Relaxed crystal structures

KNi2P2 (C2/m), relaxed in r2SCAN:
{"group": "C2/m", "cell": {"a": 5.053, "b": 6.19, "c": 6.743, "beta": 116.4}, "sites": [["K", "2c", 0, 0, 0.5], ["Ni", "4g", 0, 0.2969, 0], ["P", "4i", 0.2671, 0, 0.1385]]}

Li3Ni4P4 (I4/mmm), relaxed in r2SCAN:
{"group": "I4/mmm", "cell": {"a": 3.701, "c": 20.931}, "sites": [["Li", "2a", 0, 0, 0], ["Li", "4e", 0, 0, 0.2943], ["Ni", "8g", 0, 0.5, 0.1094], ["P", "4e", 0, 0, 0.4481], ["P", "4e", 0, 0, 0.1714]]}

Li2Ni3P3 (P4/nmm), relaxed in r2SCAN:
{"group": "P4/nmm", "origin": 2, "cell": {"a": 3.711, "c": 15.034}, "sites": [["Ni", "2a", 0.75, 0.25, 0], ["Ni", "4f", 0.75, 0.25, 0.3044], ["P", "2c", 0.25, 0.25, 0.0805], ["P", "2c", 0.25, 0.25, 0.2245], ["P", "2c", 0.25, 0.25, 0.6092], ["Li", "2c", 0.25, 0.25, 0.847], ["Li", "2c", 0.25, 0.25, 0.4382]]}

KNi2GeP (Cm), relaxed in r2SCAN:
{"group": "Cm", "cell": {"a": 5.116, "b": 6.373, "c": 6.856, "beta": 116.45}, "sites": [["K", "2a", 0.018, 0, 0.53], ["Ni", "4b", 0.0127, 0.2948, 0.0036], ["Ge", "2a", 0.3047, 0, 0.1773], ["P", "2a", 0.7584, 0, 0.8941]]}

KNi2GeP (P21/m), relaxed in r2SCAN:
{"group": "P2_1/m", "cell": {"a": 5.155, "b": 6.397, "c": 6.824, "beta": 116.97}, "sites": [["K", "2e", 0.7595, 0.25, 0.5211], ["Ni", "4f", 0.738, 0.5465, -0.0029], ["Ge", "2e", 0.0358, 0.25, 0.1597], ["P", "2e", 0.4932, 0.25, 0.8803]]}

K3Ni6Ge2P4 (Cm), relaxed in r2SCAN:
{"group": "Cm", "cell": {"a": 5.081, "b": 18.946, "c": 6.847, "beta": 116.39}, "sites": [["K", "2a", 0, 0, 0.515], ["K", "4b", 0.0108, 0.3339, 0.5377], ["Ni", "4b", 0.0096, 0.0964, 0.0147], ["Ni", "4b", 0.0041, 0.2344, 0.0107], ["Ni", "4b", -0.0022, 0.4336, 0.0115], ["Ge", "4b", 0.2952, 0.3338, 0.1858], ["P", "4b", 0.7477, 0.333, 0.8953], ["P", "2a", 0.2724, 0, 0.1517], ["P", "2a", 0.7393, 0, 0.8872]]}

K3Ni6Ge2P4 (Cm), relaxed in PBEsol:
{"group": "Cm", "cell": {"a": 5.052, "b": 18.9, "c": 6.746, "beta": 116.65}, "sites": [["K", "2a", 0, 0, 0.515], ["K", "4b", 0.0098, 0.3342, 0.5362], ["Ni", "4b", 0.0091, 0.0965, 0.014], ["Ni", "4b", 0.0024, 0.2344, 0.0082], ["Ni", "4b", -0.0021, 0.4335, 0.0113], ["Ge", "4b", 0.2964, 0.3335, 0.1887], ["P", "4b", 0.7453, 0.3332, 0.8903], ["P", "2a", 0.2734, 0, 0.1544], ["P", "2a", 0.7379, 0, 0.8837]]}
